Relaxed surfaces of BiScO4 (P2/c)

Miller indices refer to the conventional cell with roughly a = 4.9 Å, b = 5.8 Å, c = 5.3 Å, beta = 90.5°. A slab's termination, or an adsorbate's site, needn't be the most stable one. Unless it was free, the lattice is the bulk crystal's, which may come from another functional.

A (11-1) slab (16 Bi, 64 O and 16 Sc atoms), relaxed in r2SCAN+rVV10:
96
Lattice="7.1418 0 0 0.5858 13.6591 0 0 0 27.7772" pbc="T T F"
O 4.317 9.558 7.942
O 0.774 2.452 7.96
O 3.311 8.685 8.23
O 6.847 1.706 8.328
O 1.687 12.891 8.536
O 5.254 6.542 8.56
Bi 1.612 10.55 8.745
Bi 4.956 3.421 8.857
O 1.214 6.2 8.941
O 4.957 12.884 8.881
Sc 3.289 6.739 9.147
O 3.225 4.652 9.157
Sc 6.933 13.409 9.153
Bi 2.689 0.518 9.293
O 6.925 11.353 9.368
Sc 1.305 4.062 9.579
Sc 5.008 10.828 9.589
Bi 6.754 7.301 9.664
O 6.438 4.297 9.996
O 3.052 10.967 10.129
O 4.416 1.928 10.257
O 0.992 8.742 10.258
O 5.288 8.836 10.291
O 1.456 2.162 10.369
O 6.608 0.065 11.117
O 3.395 6.914 11.137
O 2.978 13.553 11.328
O 1.364 4.658 11.554
O 6.29 6.695 11.575
O 5.159 11.39 11.612
O 4.428 4.187 12.104
Sc 6.463 4.656 12.057
O 1.129 11.022 12.143
Sc 3.139 11.607 12.078
Bi 0.981 1.351 12.179
Bi 4.813 8.239 12.24
Sc 4.496 2.068 12.395
O 6.515 2.608 12.505
Sc 1.211 8.96 12.504
Bi 2.92 5.46 12.61
O 3.22 9.473 12.552
Bi 6.731 12.271 12.578
O 4.734 0.114 13.225
O 2.568 2.212 13.155
O 6.395 9.086 13.188
O 1.509 6.984 13.255
O 4.329 6.733 13.635
O 1.08 13.521 13.58
O 6.683 4.974 14.115
O 3.377 11.845 14.169
O 2.361 4.724 14.494
O 6.278 11.593 14.525
O 4.617 2.621 14.561
O 1.303 9.495 14.594
Bi 0.95 6.247 15.139
O 0.651 2.234 15.197
Sc 2.66 2.748 15.245
O 4.498 9.1 15.244
Bi 4.867 13.096 15.171
Sc 6.516 9.639 15.354
Bi 6.199 3.468 15.509
O 2.742 0.685 15.606
O 6.585 7.52 15.645
Bi 2.889 10.357 15.57
Sc 0.732 0.101 15.671
Sc 4.55 7.051 15.692
O 5.853 0.318 16.137
O 4.722 5.012 16.174
O 2.507 7.049 16.195
O 1.478 11.814 16.421
O 0.475 4.794 16.612
O 4.404 11.643 16.632
O 2.414 9.545 17.381
O 5.724 2.872 17.458
O 2.878 2.965 17.491
O 6.596 9.779 17.492
O 0.819 0.74 17.62
O 4.574 7.41 17.753
Bi 4.258 4.406 18.085
Sc 6.005 0.879 18.16
Sc 2.566 7.646 18.17
O 4.088 0.354 18.381
Bi 1.181 11.189 18.456
Sc 0.582 4.968 18.602
O 0.645 7.055 18.592
Sc 4.665 11.957 18.597
O 2.657 5.507 18.808
Bi 6.056 8.287 18.893
O 6.641 12.482 18.868
Bi 2.258 1.158 19.004
O 5.759 5.166 19.19
O 2.769 12.476 19.213
O 4.165 10.001 19.421
O 0.559 3.022 19.52
O 6.696 2.149 19.807
O 3.097 9.255 19.789

A (11-1) slab (16 Bi, 64 O and 16 Sc atoms), relaxed in r2SCAN+rVV10:
96
Lattice="7.1418 0 0 0.5858 13.6591 0 0 0 27.7772" pbc="T T F"
O 0.694 2.494 7.939
O 4.332 9.54 7.93
O 3.339 8.669 8.182
O 6.806 1.702 8.286
O 1.676 12.86 8.504
O 5.254 6.54 8.566
Bi 1.61 10.568 8.739
Bi 4.947 3.421 8.868
O 1.211 6.2 8.933
O 4.982 12.849 8.88
O 3.215 4.654 9.168
Sc 3.29 6.721 9.156
Sc 6.94 13.381 9.156
Bi 2.702 0.5 9.261
O 6.944 11.331 9.428
Sc 1.292 4.066 9.584
Sc 5.017 10.832 9.609
Bi 6.757 7.298 9.672
O 6.432 4.303 10.002
O 3.056 10.96 10.126
O 4.425 1.941 10.276
O 1.43 2.159 10.335
O 1 8.725 10.273
O 5.283 8.831 10.29
O 6.604 0.064 11.115
O 3.396 6.909 11.139
O 2.97 13.547 11.305
O 1.361 4.661 11.554
O 6.285 6.693 11.582
O 5.157 11.39 11.622
O 4.429 4.189 12.109
Sc 6.461 4.654 12.063
Sc 3.136 11.608 12.083
Bi 0.987 1.352 12.156
Bi 4.813 8.239 12.242
O 1.132 11.022 12.155
Sc 4.502 2.067 12.388
O 6.523 2.606 12.508
Sc 1.211 8.959 12.509
O 3.219 9.472 12.545
Bi 2.92 5.458 12.611
Bi 6.735 12.274 12.582
O 2.567 2.214 13.14
O 4.728 0.11 13.221
O 6.394 9.088 13.187
O 1.511 6.984 13.256
O 4.328 6.733 13.634
O 1.085 13.529 13.572
O 6.685 4.974 14.115
O 3.371 11.838 14.177
O 2.36 4.723 14.493
O 6.284 11.597 14.528
O 4.618 2.619 14.562
O 1.303 9.493 14.609
Bi 0.951 6.249 15.138
O 0.651 2.235 15.204
Sc 2.66 2.748 15.24
O 4.489 9.101 15.241
Bi 4.863 13.093 15.167
Sc 6.511 9.64 15.361
Bi 6.199 3.468 15.507
O 2.738 0.685 15.594
O 6.583 7.519 15.64
Bi 2.883 10.356 15.593
Sc 0.734 0.099 15.666
Sc 4.551 7.053 15.687
O 5.855 0.317 16.127
O 4.727 5.014 16.168
O 2.509 7.046 16.196
O 1.486 11.82 16.444
O 0.474 4.798 16.611
O 4.409 11.643 16.634
O 2.441 9.548 17.414
O 5.729 2.876 17.459
O 2.87 2.983 17.476
O 6.588 9.767 17.473
O 0.815 0.747 17.624
O 4.581 7.404 17.747
Sc 5.995 0.875 18.14
Bi 4.255 4.409 18.078
Sc 2.578 7.641 18.166
O 4.068 0.376 18.321
Bi 1.169 11.207 18.489
Sc 0.581 4.986 18.594
O 0.655 7.054 18.582
Sc 4.659 11.986 18.593
O 2.66 5.507 18.816
Bi 6.066 8.286 18.881
O 6.616 12.517 18.869
Bi 2.261 1.139 19.01
O 5.759 5.167 19.183
O 2.781 12.506 19.246
O 4.206 10.005 19.463
O 0.531 3.039 19.567
O 6.68 2.167 19.819
O 3.177 9.214 19.811

A (110) slab (6 Bi, 24 O and 6 Sc atoms), relaxed in r2SCAN+rVV10:
36
Lattice="5.3067 0 0 0.1067 7.5748 0 0 0 24.8707" pbc="T T F"
O 0.275 0.258 7.462
O 2.353 3.938 7.552
O 3.011 1.102 8.106
Sc 3.898 3.058 8.144
O 4.942 4.921 8.077
Bi 4.121 6.77 8.242
O 2.296 6.349 9.12
O 0.388 2.574 9.19
Sc 1.405 4.408 9.171
Bi 1.293 0.772 9.306
O 3.104 3.475 9.98
O 5.003 7.258 10.041
O 2.21 0.854 11.139
O 0.422 4.657 11.158
Bi 3.998 3.644 11.816
Sc 4.027 7.473 11.897
O 4.85 1.788 11.965
O 3.076 5.609 11.972
O 2.231 3.212 12.899
O 0.457 7.034 12.905
Sc 1.28 1.349 12.973
Bi 1.308 5.177 13.055
O 2.99 0.393 13.732
O 4.885 4.165 13.713
O 0.303 1.563 14.83
O 2.203 5.347 14.891
Bi 3.907 0.475 15.564
Sc 3.901 4.413 15.7
O 4.918 6.248 15.681
O 3.01 2.473 15.75
Bi 1.186 2.052 16.629
Sc 1.409 5.764 16.727
O 2.189 0.145 16.765
O 0.364 3.9 16.794
O 2.954 4.884 17.319
O 4.925 0.989 17.409

A (101) slab (6 Bi, 24 O and 6 Sc atoms), relaxed in r2SCAN+rVV10:
36
Lattice="5.7803 0 0 0 7.2986 0 0 0 27.7599" pbc="T T F"
O 5.281 2.932 9.002
Bi 4.713 0.956 9.205
O 2.391 4.081 9.401
O 2.543 5.493 9.596
O 5.485 6.123 9.611
Sc 4.464 4.415 9.872
O 0.695 1.036 10.572
O 3.448 1.235 10.875
Sc 1.897 2.707 11.084
Bi 1.107 6.32 11.15
O 0.452 4.226 11.448
O 3.492 4.033 11.645
O 5.188 6.456 12.547
O 2.321 6.502 12.822
Sc 3.797 0.715 12.863
O 2.171 2.058 13.02
Bi 4.804 4.44 13.119
O 5.084 2.304 13.377
O 0.696 4.422 14.383
Bi 0.976 2.285 14.641
O 3.609 4.668 14.74
O 3.459 0.223 14.938
Sc 1.984 6.011 14.897
O 0.592 0.269 15.213
O 2.288 2.693 16.115
O 5.328 2.499 16.312
Bi 4.674 0.405 16.61
Sc 3.883 4.018 16.676
O 2.332 5.49 16.885
O 5.086 5.689 17.188
Sc 1.316 2.311 17.888
O 0.295 0.602 18.149
O 3.237 1.233 18.164
O 3.389 2.645 18.359
Bi 1.067 5.77 18.555
O 0.499 3.794 18.758

A (100) slab (6 Bi, 24 O and 6 Sc atoms), relaxed in r2SCAN+rVV10:
36
Lattice="5.3067 0 0 0 5.7803 0 0 0 29.5864" pbc="T T F"
Bi 4.22 4.652 7.408
O 2.252 4.115 8.171
O 4.352 0.571 8.42
O 2.324 2.691 8.539
O 4.928 3.497 8.9
Sc 3.955 1.916 9.793
Sc 1.278 3.815 10.024
O 0.383 2.217 10.958
O 2.894 0.528 11.122
O 3.003 3.401 11.083
O 0.296 5.174 11.231
Bi 3.86 4.754 12.336
Bi 1.229 1.001 12.352
O 4.753 0.618 13.442
O 2.123 5.174 13.478
O 2.093 2.29 13.683
O 4.761 3.488 13.673
Sc 3.825 1.942 14.784
Sc 1.161 3.839 14.802
O 0.226 2.292 15.914
O 2.893 3.49 15.903
O 2.863 0.606 16.108
O 0.234 5.162 16.144
Bi 3.758 4.779 17.234
Bi 1.126 1.027 17.251
O 4.691 0.607 18.355
O 1.983 2.379 18.504
O 2.092 5.253 18.464
O 4.604 3.563 18.629
Sc 3.708 1.966 19.562
Sc 1.032 3.865 19.793
O 0.058 2.284 20.686
O 2.663 3.089 21.048
O 0.635 5.209 21.167
O 2.735 1.665 21.416
Bi 0.766 1.128 22.178

A (010) slab (4 Bi, 16 O and 4 Sc atoms), relaxed in r2SCAN+rVV10:
24
Lattice="4.8966 0 0 -0.1156 5.3054 0 0 0 25.288" pbc="T T F"
O 3.6 2.863 7.471
O 1.123 5.095 7.471
Sc 2.419 1.326 8.068
Bi -0.087 3.979 8.654
O 3.721 0.346 9.203
O 1.118 2.306 9.203
O 3.721 3.027 10.35
O 1.002 4.931 10.35
Bi -0.029 1.326 10.813
Sc 2.362 3.979 11.652
O 3.553 0.409 12.075
O 1.286 2.244 12.075
O 3.495 3.062 13.213
O 1.228 4.896 13.213
Sc 2.419 1.326 13.636
Bi -0.087 3.979 14.475
O 3.779 0.374 14.938
O 1.06 2.279 14.938
O 3.663 2.999 16.085
O 1.06 4.959 16.085
Bi -0.029 1.326 16.634
Sc 2.362 3.979 17.22
O 3.658 0.211 17.817
O 1.181 2.442 17.817

A (101) slab (10 Bi, 40 O and 10 Sc atoms), relaxed in r2SCAN+rVV10 with the first 24 atoms held:
60
Lattice="5.7803 0 0 0 7.2986 0 0 0 34.8787" pbc="T T F"
O 0.602 4.429 14.436
O 3.476 4.584 14.569
Bi 1.023 2.379 14.77
Sc 1.929 6.028 14.77
O 3.476 0.174 14.971
O 0.602 0.328 15.103
O 5.178 2.461 16.216
O 2.304 2.616 16.348
Bi 4.757 0.411 16.55
Sc 3.851 4.06 16.55
O 2.304 5.505 16.751
O 5.178 5.659 16.883
O 0.602 0.493 17.996
O 3.476 0.648 18.128
Sc 1.929 2.092 18.329
Bi 1.023 5.741 18.329
O 3.476 3.537 18.53
O 0.602 3.691 18.663
O 5.178 5.824 19.775
O 2.304 5.978 19.908
Sc 3.851 0.124 20.109
Bi 4.757 3.773 20.109
O 2.304 1.569 20.31
O 5.178 1.723 20.442
O 5.189 2.922 8.934
Bi 4.644 0.955 9.224
O 2.314 4.043 9.376
O 2.458 5.458 9.541
O 5.418 6.12 9.604
Sc 4.385 4.408 9.798
O 0.668 1.035 10.558
O 3.432 1.241 10.934
Bi 1.064 6.311 11.118
Sc 1.885 2.68 11.158
O 0.44 4.205 11.424
O 3.46 4.026 11.579
O 5.18 6.409 12.557
O 2.3 6.531 12.767
Sc 3.83 0.714 12.917
O 2.222 2.115 13.134
Bi 4.785 4.365 13.051
O 5.167 2.287 13.347
O 0.613 3.865 21.532
O 3.558 4.037 21.744
Bi 0.995 1.787 21.828
Sc 1.95 5.439 21.962
O 3.48 6.92 22.111
O 0.6 7.042 22.322
O 2.321 2.126 23.3
O 5.341 1.947 23.455
Sc 3.895 3.472 23.721
Bi 4.716 7.14 23.761
O 2.348 4.911 23.944
O 5.112 5.117 24.321
Sc 1.395 1.744 25.081
O 0.362 0.032 25.275
O 3.322 0.694 25.338
O 3.466 2.109 25.503
Bi 1.136 5.197 25.655
O 0.592 3.23 25.945
